Relaxed surfaces of VGaAl2 (I4/mmm)

Miller indices refer to the conventional cell with roughly a = 3.7 Å, c = 8.4 Å. A slab's termination, or an adsorbate's site, needn't be the most stable one. Unless it was free, the lattice is the bulk crystal's, which may come from another functional.

A (112) slab (8 Al, 4 Ga and 4 V atoms), relaxed in RPBE:
16
Lattice="5.0014 0 0 0 5.3521 0 0 0 21.3422" pbc="T T F"
Ga 0.011 2.676 7.011
Al 2.522 1.294 7.243
Al 2.522 4.058 7.243
V 4.943 0 7.424
Al 1.036 1.348 9.508
V 3.551 2.676 9.504
Al 1.036 4.004 9.508
Ga 3.518 0 9.578
V 2.156 0 11.838
Al 4.671 1.328 11.835
Ga 2.19 2.676 11.764
Al 4.671 4.024 11.835
V 0.764 2.676 13.918
Al 3.186 1.382 14.099
Al 3.186 3.97 14.099
Ga 0.695 0 14.331

A (112) slab with H added as an adsorbate (8 Al, 4 Ga, 1 H and 4 V atoms), relaxed in RPBE with the first 8 atoms held:
17
Lattice="5.0014 0 0 0 5.3521 0 0 0 21.3422" pbc="T T F"
Ga 0.011 2.676 5.761
Al 2.522 1.294 5.993
Al 2.522 4.058 5.993
V 4.943 0 6.174
Ga 3.518 0 8.328
Al 1.036 1.348 8.258
V 3.551 2.676 8.254
Al 1.036 4.004 8.258
Ga 2.168 2.677 10.514
V 2.146 0 10.63
Al 4.636 1.345 10.553
Al 4.67 4.032 10.551
V 0.771 2.749 12.683
Al 3.218 3.974 12.806
Al 3.165 1.381 12.867
Ga 0.593 0.089 13.031
H 1.697 3.686 13.903

A (112) slab with H added as an adsorbate (8 Al, 4 Ga, 1 H and 4 V atoms), relaxed in RPBE with the first 8 atoms held:
17
Lattice="5.0014 0 0 0 5.3521 0 0 0 21.3422" pbc="T T F"
Ga 0.011 2.676 5.761
Al 2.522 1.294 5.993
Al 2.522 4.058 5.993
V 4.943 0 6.174
Ga 3.518 0 8.328
Al 1.036 1.348 8.258
V 3.551 2.676 8.254
Al 1.036 4.004 8.258
Ga 2.171 2.676 10.524
V 2.14 0 10.626
Al 4.656 1.33 10.551
Al 4.656 4.022 10.551
V 0.704 2.676 12.674
Al 3.197 1.363 12.822
Al 3.197 3.989 12.822
Ga 0.634 0 13.081
H 2.114 2.676 13.786
